Relaxed structures from a DFT study of an O vacancy holding one H in amorphous In-Zn oxide (In:Zn = 1:5)

They can include metastable forms and reference structures, such as a clean host or a free molecule. Learned potentials proposed many of the starting structures, and made any amorphous part.

A periodic cell (In12O78Zn60), relaxed in r2SCAN:
150
Lattice="12.3083 0 0 0 12.3083 0 0 0 12.3083" pbc="T T T"
Zn 6.759 0.35 0.204
O 9.823 5.836 0.214
O 5.555 7.419 0.199
Zn 7.717 6.508 0.261
O 0.499 0.381 0.417
Zn 6.24 3.419 0.51
Zn 9.256 2.142 0.691
O 0.948 5.497 0.773
O 2.742 7.761 1.045
Zn 11.195 11.839 1.122
O 3.386 1.342 1.335
O 4.719 4.525 1.367
O 4.562 10.424 1.516
O 11.196 7.793 1.601
In 0.807 8.769 1.578
O 7.688 2.889 1.667
In 11.374 5.518 1.687
In 2.78 5.766 1.824
Zn 4.578 8.292 1.772
O 8.464 9.534 1.776
Zn 6.58 10.252 1.885
Zn 1.62 0.709 2.003
O 9.996 0.827 1.996
O 6.78 12.191 2.102
O 7.53 6.248 2.174
O 11.948 10.419 2.277
Zn 3.798 2.946 2.413
Zn 8.336 4.529 2.6
Zn 10.228 9.443 2.582
O 10.203 4.081 2.741
In 4.594 12.243 2.796
Zn 5.74 5.538 2.882
O 2.406 4.108 2.956
Zn 7.836 7.972 2.972
O 4.207 6.689 3.122
O 6.069 8.767 3.064
Zn 8.629 12.202 3.055
Zn 10.883 2.164 3.168
O 0.196 1.074 3.392
Zn 6.838 2.333 3.4
O 1.477 8.465 3.51
O 2.609 12.017 3.454
O 4.94 1.914 3.645
O 12.063 5.708 3.751
O 6.809 4.292 3.933
Zn 11.768 11.553 3.885
O 9.916 10.955 3.996
Zn 2.114 10.27 4.178
O 7.952 1.103 4.442
Zn 1.281 4.577 4.405
Zn 3.052 7.464 4.44
Zn 0.2 7.399 4.516
O 8.953 8.238 4.496
Zn 10.575 4.677 4.638
Zn 5.38 9.366 4.707
O 5.36 11.349 4.692
O 10.596 2.725 5.038
In 1.428 0.986 5.144
O 3.456 9.227 5.121
O 0.784 11.223 5.278
O 1.919 6.256 5.49
Zn 4.625 2.267 5.586
O 1.204 3.119 5.577
Zn 6.949 12.178 5.57
In 9.846 9.776 5.75
Zn 9.009 1.985 5.807
Zn 6.457 4.472 5.843
Zn 8.362 7.049 5.831
O 11.691 8.571 5.774
O 9.903 5.738 6.081
Zn 4.251 11.893 6.187
O 3.143 1.154 6.253
O 4.634 4.034 6.269
Zn 11.862 2.675 6.508
O 8.089 10.861 6.476
O 7.882 3.369 6.637
Zn 3.024 4.948 6.649
O 5.627 8.629 6.552
O 5.79 1.017 6.707
O 7.137 6.029 6.832
Zn 0.427 10.021 6.787
Zn 10.923 7.188 6.938
Zn 3.793 9.244 7.065
Zn 1.745 7.317 7.244
O 0.555 1.19 7.338
O 9.232 8.298 7.343
Zn 7.123 9.472 7.297
O 11.046 10.901 7.295
Zn 5.588 6.898 7.539
O 9.074 1.179 7.604
O 3.616 6.708 7.614
In 9.026 4.7 7.744
O 1.921 9.193 7.721
Zn 7.085 1.998 7.829
Zn 2.221 2.084 7.866
O 10.973 3.674 7.922
O 0.109 6.549 7.931
Zn 9.324 11.635 7.903
O 4.062 11.054 7.96
O 2.199 4.072 8.252
Zn 0.317 4.6 8.384
Zn 12.126 12.185 8.519
Zn 4.855 0.433 8.633
Zn 10.173 2.13 8.917
O 6.203 3.479 9.106
Zn 4.292 3.592 9.186
O 7.007 9.228 9.191
O 6.639 0.544 9.321
O 3.616 1.777 9.263
Zn 2.677 10.455 9.273
O 8.869 6.018 9.421
In 9 8.271 9.435
Zn 3.582 6.314 9.492
O 5.611 6.65 9.558
O 9.134 10.741 9.618
O 8.828 3.32 9.717
O 0.787 10.993 9.725
Zn 6.989 5.165 9.76
Zn 0.04 7.001 9.84
Zn 7.215 11.136 9.847
O 11.218 0.936 10.005
O 12.014 5.05 10.268
Zn 7.174 2.182 10.404
O 1.904 6.799 10.395
O 10.969 8.211 10.391
O 3.919 9.289 10.575
In 5.879 8.423 10.723
O 3.721 4.748 10.765
Zn 11.751 9.963 10.764
Zn 9.757 12.224 10.807
In 10.046 4.549 10.897
O 3.254 11.905 11.063
In 1.576 4.729 11.221
O 1.652 2.677 11.351
In 3.487 1.645 11.487
Zn 12.186 1.903 11.549
O 8.336 8.114 11.492
Zn 2.514 8.283 11.482
O 8.365 1.014 11.621
Zn 1.442 11.486 11.578
O 6.899 4.938 11.716
O 6.617 10.664 11.74
O 5.625 1.863 11.819
Zn 5.022 5.618 11.932
Zn 4.433 10.709 11.95
O 1.046 9.548 11.978
O 10.372 10.755 12.016
O 10.773 3.054 12.217
Zn 10.276 7.709 12.182
Zn 8.551 9.97 12.186

A periodic cell (HIn12O77Zn60, net moment 1 μB), relaxed in r2SCAN:
150
Lattice="12.3083 0 0 0 12.3083 0 0 0 12.3083" pbc="T T T"
O 10.826 3.1 0.008
Zn 6.789 0.355 0.208
O 9.799 5.87 0.232
O 5.467 7.376 0.182
Zn 7.747 6.492 0.291
O 0.553 0.407 0.42
Zn 6.287 3.425 0.528
Zn 9.276 2.18 0.738
H 0.629 5.465 0.949
O 2.61 7.652 0.999
Zn 11.239 11.885 1.128
O 3.452 1.316 1.343
O 4.706 4.503 1.316
O 4.507 10.384 1.498
O 11.192 7.839 1.64
In 0.806 8.826 1.588
O 7.687 2.895 1.735
In 11.314 5.515 1.718
In 2.849 5.718 1.69
Zn 4.542 8.281 1.752
O 8.47 9.561 1.783
Zn 6.552 10.24 1.818
Zn 1.664 0.703 2.01
O 10.026 0.848 2.02
O 6.757 12.185 2.106
O 7.517 6.253 2.206
O 11.979 10.47 2.295
Zn 3.785 2.941 2.407
Zn 10.24 9.503 2.564
O 2.263 4.086 2.736
Zn 8.281 4.534 2.694
O 10.153 4.111 2.802
In 4.61 12.244 2.803
Zn 5.724 5.588 2.862
Zn 7.838 8.005 2.976
O 6.052 8.76 3.016
Zn 8.622 12.217 3.04
O 4.151 6.675 3.079
Zn 10.915 2.184 3.168
O 0.254 1.116 3.419
Zn 6.8 2.345 3.455
O 1.482 8.462 3.522
O 2.632 12.012 3.479
O 4.886 1.957 3.723
O 12.004 5.745 3.801
Zn 11.781 11.59 3.91
O 6.68 4.313 3.991
O 9.925 10.986 3.987
Zn 2.151 10.25 4.224
Zn 1.246 4.63 4.264
O 7.962 1.116 4.441
Zn 0.096 7.481 4.441
Zn 3.03 7.42 4.462
O 8.91 8.246 4.528
Zn 10.532 4.691 4.697
Zn 5.406 9.358 4.682
O 5.367 11.351 4.684
O 10.679 2.727 5.037
In 1.509 0.959 5.141
O 3.489 9.18 5.139
O 0.804 11.225 5.282
O 1.997 6.135 5.531
O 1.382 3.225 5.563
Zn 6.961 12.17 5.553
Zn 4.664 2.211 5.684
O 11.644 8.608 5.746
In 9.819 9.805 5.733
Zn 9.084 1.965 5.791
Zn 6.383 4.402 5.915
Zn 8.329 7.045 5.853
O 9.886 5.756 6.134
Zn 4.269 11.813 6.214
O 3.167 1.105 6.32
Zn 11.982 2.697 6.46
Zn 2.711 4.547 6.549
O 5.767 8.63 6.476
O 8.117 10.907 6.492
O 7.885 3.316 6.568
O 5.824 0.975 6.749
O 4.563 3.919 6.695
O 7.139 5.953 6.843
Zn 0.415 10.015 6.784
Zn 10.881 7.249 6.944
Zn 3.846 9.104 7.1
Zn 1.785 7.269 7.219
O 0.587 1.2 7.319
Zn 7.182 9.491 7.327
O 11.058 10.925 7.288
O 9.197 8.331 7.361
Zn 5.666 6.94 7.52
O 9.135 1.179 7.608
O 3.707 7.05 7.647
O 1.88 9.181 7.694
Zn 7.199 1.903 7.831
O 10.902 3.627 7.795
In 8.957 4.654 7.752
O 0.088 6.659 7.944
Zn 9.346 11.629 7.933
Zn 2.23 1.966 7.999
O 4.105 10.982 7.97
O 1.886 4.029 8.332
Zn 0.036 4.741 8.259
Zn 12.129 12.183 8.507
Zn 4.886 0.362 8.668
Zn 4.612 3.563 8.78
Zn 10.261 2.119 8.916
O 6.484 3.471 9.073
O 3.73 1.853 9.226
O 7.055 9.272 9.222
Zn 2.655 10.369 9.203
O 6.673 0.541 9.362
O 8.938 6.013 9.425
Zn 3.757 6.499 9.469
In 9.021 8.249 9.46
O 5.766 6.723 9.551
O 9.198 10.776 9.668
O 0.811 11.003 9.713
O 8.974 3.304 9.767
Zn 7.067 5.211 9.793
Zn 0.099 7.018 9.893
Zn 7.271 11.146 9.883
O 11.311 0.969 10.04
O 12.067 5.056 10.265
Zn 7.291 2.192 10.419
O 3.956 4.712 10.414
O 1.989 6.727 10.373
O 11 8.212 10.432
In 1.836 4.512 10.478
O 3.925 9.272 10.563
In 5.94 8.472 10.781
Zn 11.778 9.981 10.771
Zn 9.835 12.262 10.839
In 10.117 4.567 10.939
O 3.306 11.96 11.02
O 1.751 2.702 11.404
In 3.602 1.678 11.473
O 8.326 8.124 11.517
Zn 2.514 8.276 11.455
Zn 1.487 11.535 11.531
Zn 12.245 1.97 11.622
O 8.423 1.025 11.667
O 6.936 4.936 11.734
O 5.703 1.881 11.816
Zn 5.042 5.57 11.819
O 6.635 10.649 11.785
Zn 4.392 10.71 11.938
O 1.092 9.58 11.977
O 10.422 10.769 12.047
Zn 10.28 7.744 12.217
Zn 8.6 9.995 12.192

A periodic cell (HIn12O77Zn60, net moment 1 μB), relaxed in HSE06:
150
Lattice="12.3083 0 0 0 12.3083 0 0 0 12.3083" pbc="T T T"
Zn 6.785 0.365 0.218
O 9.817 5.849 0.225
O 5.442 7.395 0.165
Zn 7.769 6.478 0.284
O 0.56 0.403 0.418
Zn 6.284 3.428 0.526
Zn 9.275 2.166 0.741
H 0.592 5.433 0.937
O 2.584 7.64 1.01
Zn 11.247 11.882 1.122
O 3.45 1.323 1.348
O 4.712 4.511 1.316
O 4.503 10.397 1.507
O 11.196 7.832 1.638
In 0.795 8.819 1.587
O 7.685 2.899 1.732
In 11.316 5.522 1.733
In 2.88 5.726 1.692
Zn 4.548 8.292 1.754
O 8.472 9.571 1.786
Zn 6.549 10.252 1.823
Zn 1.666 0.703 2.011
O 10.037 0.848 2.028
O 6.75 12.194 2.114
O 7.528 6.263 2.199
O 11.977 10.464 2.29
Zn 3.78 2.947 2.403
Zn 10.238 9.512 2.561
O 2.271 4.113 2.728
Zn 8.279 4.535 2.683
O 10.154 4.128 2.804
In 4.607 12.253 2.809
Zn 5.738 5.592 2.856
Zn 7.834 8.018 2.977
O 6.053 8.774 3.021
O 4.164 6.684 3.076
Zn 8.633 12.227 3.052
Zn 10.925 2.189 3.172
O 0.261 1.114 3.434
Zn 6.799 2.347 3.453
O 1.479 8.469 3.512
O 2.639 12.017 3.479
O 4.887 1.961 3.717
O 12.004 5.745 3.81
Zn 11.788 11.581 3.907
O 6.686 4.316 3.993
O 9.933 10.979 3.997
Zn 2.163 10.25 4.214
Zn 1.255 4.634 4.261
O 7.961 1.119 4.448
Zn 0.105 7.485 4.435
Zn 3.034 7.422 4.454
O 8.889 8.251 4.544
Zn 10.538 4.695 4.703
Zn 5.414 9.371 4.693
O 5.365 11.361 4.683
O 10.678 2.732 5.035
In 1.508 0.946 5.143
O 3.496 9.178 5.132
O 0.815 11.221 5.273
O 2.006 6.139 5.528
O 1.383 3.224 5.56
Zn 6.958 12.173 5.556
Zn 4.656 2.208 5.68
O 11.625 8.6 5.737
In 9.808 9.799 5.732
Zn 9.081 1.978 5.793
Zn 6.395 4.412 5.92
Zn 8.335 7.044 5.875
O 9.884 5.757 6.145
Zn 4.273 11.822 6.218
O 3.161 1.105 6.307
Zn 11.986 2.689 6.453
Zn 2.715 4.543 6.545
O 5.775 8.646 6.49
O 8.113 10.897 6.485
O 7.896 3.331 6.582
O 5.82 0.976 6.748
O 4.566 3.914 6.689
Zn 0.4 10.009 6.762
O 7.129 5.959 6.85
Zn 10.878 7.253 6.949
Zn 3.842 9.104 7.089
Zn 1.781 7.27 7.219
O 0.591 1.19 7.306
O 11.054 10.927 7.275
O 9.198 8.338 7.382
Zn 7.194 9.489 7.352
Zn 5.664 6.954 7.525
O 9.128 1.18 7.605
O 3.703 7.055 7.643
O 1.872 9.183 7.677
Zn 7.196 1.905 7.827
O 10.911 3.628 7.784
In 8.973 4.652 7.756
O 0.085 6.655 7.943
Zn 9.342 11.626 7.918
Zn 2.23 1.971 7.986
O 4.093 10.984 7.967
O 1.885 4.029 8.331
Zn 0.038 4.74 8.267
Zn 12.126 12.182 8.506
Zn 4.878 0.363 8.674
Zn 4.616 3.55 8.786
Zn 10.249 2.127 8.905
O 6.487 3.459 9.078
O 3.721 1.848 9.23
O 7.067 9.257 9.248
Zn 2.639 10.359 9.187
O 6.664 0.531 9.359
O 8.933 6.011 9.41
Zn 3.747 6.497 9.459
In 9.014 8.219 9.471
O 5.759 6.721 9.556
O 9.188 10.801 9.663
O 0.807 10.997 9.716
O 8.984 3.326 9.766
Zn 7.072 5.203 9.791
Zn 0.098 7.003 9.89
Zn 7.272 11.145 9.907
O 11.305 0.976 10.024
O 12.075 5.041 10.268
Zn 7.276 2.177 10.418
O 3.952 4.719 10.402
O 1.987 6.719 10.379
O 10.998 8.204 10.423
In 1.845 4.509 10.471
O 3.915 9.27 10.569
In 5.916 8.466 10.767
Zn 11.77 9.973 10.775
Zn 9.833 12.271 10.832
In 10.142 4.542 10.951
O 3.307 11.968 11.047
O 1.765 2.71 11.399
In 3.596 1.673 11.48
O 8.351 8.116 11.525
Zn 2.508 8.264 11.468
Zn 1.491 11.519 11.532
Zn 12.26 1.964 11.614
O 8.414 1.028 11.666
O 6.931 4.939 11.731
O 5.687 1.885 11.823
Zn 5.048 5.576 11.81
O 6.632 10.655 11.795
Zn 4.399 10.707 11.94
O 1.083 9.57 11.986
O 10.416 10.779 12.041
Zn 10.293 7.722 12.209
Zn 8.598 9.986 12.194
O 10.825 3.071 12.305

A periodic cell (HIn12O77Zn60, charge -1), relaxed in r2SCAN:
150
Lattice="12.3083 0 0 0 12.3083 0 0 0 12.3083" pbc="T T T"
Zn 6.791 0.349 0.201
O 9.733 5.873 0.243
O 5.494 7.351 0.159
Zn 7.691 6.491 0.281
O 0.545 0.429 0.401
Zn 6.338 3.377 0.504
Zn 9.288 2.158 0.722
H 0.422 5.458 0.947
O 2.639 7.876 1.066
Zn 11.24 11.908 1.106
O 3.431 1.358 1.32
O 4.892 4.4 1.381
In 2.89 5.68 1.437
O 4.548 10.462 1.49
O 11.148 7.898 1.632
In 0.799 8.865 1.596
O 7.728 2.867 1.732
Zn 4.527 8.276 1.733
In 11.22 5.579 1.791
O 8.451 9.583 1.804
Zn 6.547 10.262 1.839
Zn 1.659 0.729 1.994
O 10.032 0.85 2.033
O 6.786 12.209 2.111
O 7.515 6.256 2.212
O 11.974 10.511 2.285
Zn 3.807 2.977 2.399
Zn 10.239 9.528 2.548
Zn 8.262 4.529 2.687
O 10.125 4.1 2.846
O 2.339 4.156 2.755
In 4.599 12.271 2.782
Zn 5.711 5.539 2.867
O 4.126 6.625 2.97
Zn 7.823 8.003 2.98
O 6.028 8.753 2.994
Zn 8.634 12.213 3.046
Zn 10.908 2.193 3.198
O 0.242 1.119 3.409
Zn 6.818 2.331 3.442
O 2.623 12.021 3.461
O 1.425 8.504 3.552
O 4.91 1.942 3.703
O 11.952 5.757 3.856
Zn 11.785 11.594 3.914
O 6.717 4.295 4.008
O 9.931 10.97 4.003
Zn 1.24 4.654 4.183
Zn 2.151 10.268 4.227
Zn 3.021 7.416 4.324
O 7.984 1.112 4.455
Zn 0.165 7.444 4.539
O 8.866 8.246 4.552
Zn 10.522 4.674 4.738
Zn 5.402 9.357 4.668
O 5.372 11.348 4.667
In 1.484 1 5.144
O 10.705 2.724 5.088
O 3.49 9.157 5.093
O 0.808 11.243 5.291
O 1.36 3.234 5.481
O 1.968 6.198 5.471
Zn 6.965 12.161 5.546
Zn 4.669 2.219 5.658
In 9.824 9.776 5.748
Zn 9.103 1.955 5.806
O 11.643 8.58 5.807
Zn 6.429 4.398 5.931
Zn 8.334 7.039 5.888
O 9.884 5.753 6.164
Zn 4.255 11.818 6.181
O 3.173 1.11 6.285
Zn 2.734 4.57 6.429
Zn 12.033 2.817 6.511
O 5.761 8.621 6.46
O 8.113 10.893 6.495
O 7.951 3.339 6.594
O 4.598 3.936 6.608
O 5.84 0.98 6.724
Zn 0.413 10.019 6.784
O 7.144 5.956 6.87
Zn 10.918 7.197 7.005
Zn 3.825 9.076 7.057
Zn 1.769 7.243 7.222
O 0.601 1.238 7.309
Zn 7.161 9.487 7.325
O 11.055 10.941 7.27
O 9.218 8.317 7.378
Zn 5.641 6.92 7.503
O 9.147 1.186 7.623
O 3.692 7.032 7.612
O 1.881 9.174 7.674
Zn 7.189 1.934 7.816
In 9.038 4.652 7.798
O 11.038 3.696 7.926
O 4.11 10.964 7.929
Zn 9.344 11.634 7.928
Zn 2.25 2.009 8.005
O 0.116 6.565 7.979
O 2.108 4.02 8.197
Zn 0.325 4.633 8.533
Zn 12.146 12.204 8.473
Zn 4.916 0.345 8.621
Zn 4.5 3.591 8.78
Zn 10.276 2.143 8.914
O 6.42 3.444 9.049
O 3.768 1.795 9.198
O 7.032 9.253 9.218
Zn 2.661 10.37 9.184
O 6.7 0.514 9.322
O 8.944 6.027 9.445
Zn 3.664 6.339 9.392
O 5.726 6.679 9.513
In 9.014 8.257 9.469
O 9.193 10.746 9.645
O 8.973 3.337 9.749
O 0.81 11.006 9.68
Zn 7.041 5.182 9.758
Zn 0.123 7.032 9.894
Zn 7.264 11.123 9.884
O 11.289 0.938 10.008
O 2.007 6.863 10.34
Zn 7.255 2.181 10.39
O 3.929 4.676 10.421
O 12.162 5.089 10.433
O 10.994 8.213 10.424
O 3.94 9.325 10.569
In 5.879 8.414 10.724
Zn 11.759 9.991 10.757
Zn 9.81 12.255 10.813
In 10.146 4.586 10.95
O 3.288 11.969 11.026
O 1.723 2.682 11.218
In 1.877 4.767 11.296
In 3.576 1.702 11.417
Zn 12.258 1.972 11.542
O 8.323 8.138 11.518
Zn 2.518 8.336 11.486
Zn 1.472 11.546 11.513
O 8.412 1.031 11.638
O 6.938 4.915 11.697
O 5.695 1.849 11.789
Zn 5.029 5.503 11.832
O 6.65 10.681 11.778
Zn 4.418 10.747 11.928
O 1.034 9.619 11.962
O 10.392 10.787 12.042
Zn 10.262 7.731 12.203
Zn 8.578 9.992 12.205
O 10.809 3.05 12.253

A periodic cell (HIn12O77Zn60, charge -1), relaxed in HSE06:
150
Lattice="12.3083 0 0 0 12.3083 0 0 0 12.3083" pbc="T T T"
O 5.477 7.369 0.132
Zn 6.796 0.364 0.218
O 9.752 5.854 0.236
Zn 7.704 6.487 0.27
O 0.554 0.421 0.4
Zn 6.335 3.386 0.504
Zn 9.292 2.151 0.725
H 0.413 5.441 0.961
O 2.623 7.881 1.079
Zn 11.248 11.904 1.103
O 3.432 1.361 1.328
O 4.888 4.408 1.371
In 2.888 5.688 1.44
O 4.549 10.479 1.498
O 11.156 7.887 1.631
In 0.789 8.858 1.596
O 7.727 2.87 1.726
Zn 4.529 8.28 1.728
In 11.22 5.58 1.8
O 8.452 9.588 1.809
Zn 6.544 10.274 1.85
Zn 1.663 0.729 1.996
O 10.041 0.851 2.039
O 6.784 12.219 2.125
O 7.519 6.265 2.201
O 11.969 10.501 2.281
Zn 3.805 2.985 2.393
Zn 10.237 9.528 2.55
Zn 8.256 4.531 2.677
O 10.121 4.117 2.848
O 2.35 4.178 2.758
In 4.595 12.278 2.786
Zn 5.713 5.54 2.85
O 4.127 6.63 2.958
Zn 7.814 8.012 2.983
O 6.025 8.762 2.999
Zn 8.645 12.223 3.058
Zn 10.917 2.197 3.202
O 0.249 1.116 3.421
Zn 6.819 2.329 3.437
O 1.417 8.507 3.544
O 2.629 12.022 3.461
O 4.911 1.942 3.696
O 11.951 5.754 3.857
Zn 11.79 11.587 3.91
O 6.717 4.296 4.002
O 9.937 10.963 4.014
Zn 1.242 4.652 4.186
Zn 2.158 10.265 4.216
Zn 3.017 7.414 4.314
O 7.985 1.116 4.464
Zn 0.163 7.446 4.529
O 8.855 8.248 4.562
Zn 10.525 4.679 4.742
Zn 5.406 9.367 4.676
O 5.37 11.356 4.665
In 1.486 0.986 5.144
O 10.703 2.731 5.086
O 3.493 9.151 5.082
O 0.816 11.24 5.281
O 1.365 3.221 5.471
O 1.971 6.195 5.464
Zn 6.962 12.162 5.549
Zn 4.664 2.214 5.652
In 9.813 9.772 5.747
Zn 9.102 1.968 5.812
O 11.623 8.572 5.798
Zn 6.441 4.405 5.928
Zn 8.345 7.036 5.904
O 9.886 5.752 6.178
Zn 4.26 11.825 6.184
O 3.169 1.107 6.272
Zn 2.741 4.561 6.423
Zn 12.04 2.799 6.503
O 5.763 8.64 6.474
O 8.11 10.882 6.491
O 7.963 3.355 6.609
O 4.605 3.929 6.6
O 5.837 0.98 6.724
Zn 0.398 10.012 6.761
O 7.129 5.965 6.861
Zn 10.911 7.203 7.013
Zn 3.817 9.075 7.043
Zn 1.761 7.243 7.213
O 0.607 1.221 7.297
Zn 7.177 9.476 7.349
O 11.05 10.94 7.262
O 9.211 8.329 7.397
Zn 5.631 6.926 7.494
O 9.142 1.187 7.624
O 3.683 7.032 7.604
O 1.872 9.174 7.655
Zn 7.189 1.935 7.813
In 9.062 4.646 7.806
O 11.05 3.691 7.915
O 4.098 10.966 7.926
Zn 9.339 11.63 7.915
Zn 2.253 2.015 7.987
O 0.113 6.567 7.981
O 2.097 4.015 8.179
Zn 0.323 4.637 8.538
Zn 12.143 12.201 8.476
Zn 4.908 0.347 8.624
Zn 4.511 3.573 8.792
Zn 10.27 2.149 8.908
O 6.431 3.432 9.057
O 3.757 1.79 9.205
O 7.039 9.239 9.247
Zn 2.645 10.361 9.164
O 6.691 0.503 9.32
O 8.937 6.032 9.425
Zn 3.644 6.335 9.378
O 5.713 6.669 9.502
In 9.01 8.237 9.482
O 9.182 10.766 9.643
O 8.995 3.366 9.749
O 0.808 11.002 9.684
Zn 7.05 5.179 9.754
Zn 0.125 7.021 9.894
Zn 7.265 11.122 9.909
O 11.288 0.944 10
O 2.006 6.867 10.345
Zn 7.231 2.162 10.393
O 3.923 4.682 10.407
O 12.175 5.079 10.442
O 10.994 8.208 10.416
O 3.931 9.33 10.574
In 5.839 8.395 10.691
Zn 11.752 9.986 10.764
Zn 9.808 12.263 10.808
In 10.175 4.565 10.964
O 3.294 11.978 11.056
O 1.742 2.695 11.243
In 1.896 4.773 11.313
In 3.572 1.697 11.429
Zn 12.277 1.966 11.542
O 8.355 8.132 11.529
Zn 2.513 8.332 11.499
Zn 1.482 11.53 11.515
O 8.408 1.043 11.635
O 6.931 4.923 11.692
O 5.681 1.855 11.8
Zn 5.027 5.507 11.82
O 6.652 10.705 11.795
Zn 4.439 10.75 11.928
O 1.022 9.612 11.972
O 10.386 10.797 12.038
Zn 10.275 7.712 12.197
Zn 8.573 9.987 12.21
O 10.818 3.034 12.254

A periodic cell (HIn12O77Zn60, charge +1), relaxed in r2SCAN:
150
Lattice="12.3083 0 0 0 12.3083 0 0 0 12.3083" pbc="T T T"
O 10.857 3.148 0.039
Zn 6.795 0.366 0.225
O 5.475 7.399 0.169
O 9.846 5.898 0.263
Zn 7.704 6.552 0.293
O 0.547 0.431 0.422
Zn 6.302 3.447 0.513
Zn 9.286 2.226 0.745
O 2.65 7.853 0.998
Zn 11.218 11.931 1.12
O 3.44 1.326 1.339
O 4.652 4.481 1.288
O 4.526 10.455 1.492
In 2.497 5.768 1.577
O 11.225 7.874 1.644
In 0.815 8.916 1.57
O 7.691 2.933 1.741
In 11.416 5.537 1.696
Zn 4.482 8.257 1.736
O 8.431 9.536 1.795
Zn 6.524 10.225 1.829
Zn 1.671 0.639 2.007
O 10.022 0.89 2.032
O 6.777 12.178 2.116
O 7.437 6.268 2.193
Zn 3.94 2.939 2.323
O 11.957 10.525 2.293
H 1.529 3.388 2.395
Zn 10.215 9.552 2.544
Zn 8.274 4.594 2.67
O 10.154 4.171 2.803
Zn 5.612 5.575 2.814
In 4.618 12.255 2.812
O 2.216 3.883 2.866
O 3.938 6.526 2.993
Zn 7.779 7.997 2.995
O 5.958 8.709 3.003
Zn 8.609 12.256 3.043
Zn 10.893 2.224 3.185
O 0.268 1.183 3.409
Zn 6.825 2.396 3.477
O 1.438 8.515 3.52
O 2.634 12.022 3.483
O 4.913 1.966 3.723
O 12.017 5.787 3.813
Zn 11.762 11.638 3.91
O 6.634 4.358 3.977
O 9.908 11.016 3.978
Zn 2.139 10.276 4.249
Zn 1.204 4.725 4.437
Zn 2.982 7.435 4.397
Zn 12.294 7.587 4.354
O 7.966 1.151 4.456
O 8.853 8.28 4.535
Zn 10.497 4.734 4.688
Zn 5.383 9.368 4.681
O 5.365 11.358 4.69
O 10.675 2.771 5.049
O 3.468 9.165 5.123
In 1.494 1.006 5.151
O 0.785 11.274 5.276
O 1.376 3.264 5.637
O 2.047 6.147 5.567
Zn 6.952 12.202 5.553
Zn 4.661 2.245 5.686
O 11.602 8.652 5.734
In 9.783 9.84 5.731
Zn 9.083 1.999 5.807
Zn 6.385 4.442 5.906
Zn 8.311 7.081 5.874
O 9.875 5.792 6.136
Zn 4.265 11.851 6.21
O 3.162 1.141 6.312
Zn 11.959 2.733 6.49
O 5.753 8.658 6.479
O 8.097 10.94 6.503
O 7.881 3.354 6.573
Zn 2.756 4.608 6.634
O 5.818 1.005 6.748
O 4.581 3.939 6.718
Zn 0.388 10.056 6.774
O 7.129 5.982 6.858
Zn 10.878 7.281 6.942
Zn 3.831 9.126 7.085
Zn 1.774 7.31 7.215
O 0.582 1.239 7.331
Zn 7.158 9.526 7.335
O 11.038 10.972 7.27
O 9.192 8.359 7.368
Zn 5.65 6.966 7.522
O 9.129 1.221 7.624
O 3.692 7.076 7.662
O 1.864 9.223 7.67
Zn 7.188 1.938 7.833
O 10.897 3.673 7.826
In 8.95 4.69 7.761
O 0.081 6.691 7.946
Zn 9.332 11.668 7.934
Zn 2.224 2.014 8.002
O 4.096 11.012 7.957
Zn 0.046 4.773 8.291
O 1.894 4.074 8.385
Zn 12.106 12.222 8.496
Zn 4.881 0.387 8.667
Zn 4.616 3.587 8.812
Zn 10.251 2.157 8.936
O 6.487 3.494 9.093
O 3.726 1.88 9.23
O 7.06 9.3 9.229
Zn 2.637 10.419 9.177
O 6.667 0.567 9.364
O 8.93 6.038 9.435
Zn 3.751 6.531 9.484
O 5.761 6.755 9.547
In 9.012 8.266 9.463
O 9.204 10.815 9.667
O 0.787 11.036 9.685
O 8.974 3.335 9.803
Zn 7.053 5.243 9.809
Zn 0.099 7.064 9.895
Zn 7.274 11.175 9.886
O 11.303 1.002 10.056
O 12.07 5.106 10.296
Zn 7.291 2.209 10.428
O 3.95 4.75 10.431
O 1.988 6.785 10.386
O 10.986 8.244 10.43
In 1.832 4.568 10.543
O 3.926 9.326 10.548
In 5.92 8.505 10.769
Zn 11.734 10.027 10.751
Zn 9.819 12.297 10.846
In 10.117 4.607 10.957
O 3.283 11.989 11.006
O 1.756 2.741 11.447
Zn 2.494 8.36 11.437
In 3.598 1.699 11.469
O 8.335 8.14 11.524
Zn 1.456 11.578 11.495
Zn 12.247 1.998 11.62
O 8.421 1.063 11.688
O 6.926 4.971 11.747
O 5.698 1.89 11.832
O 6.64 10.669 11.776
Zn 5.013 5.588 11.86
O 1.041 9.64 11.941
Zn 4.37 10.75 11.94
O 10.386 10.799 12.063
Zn 10.288 7.77 12.227
Zn 8.575 10.01 12.207
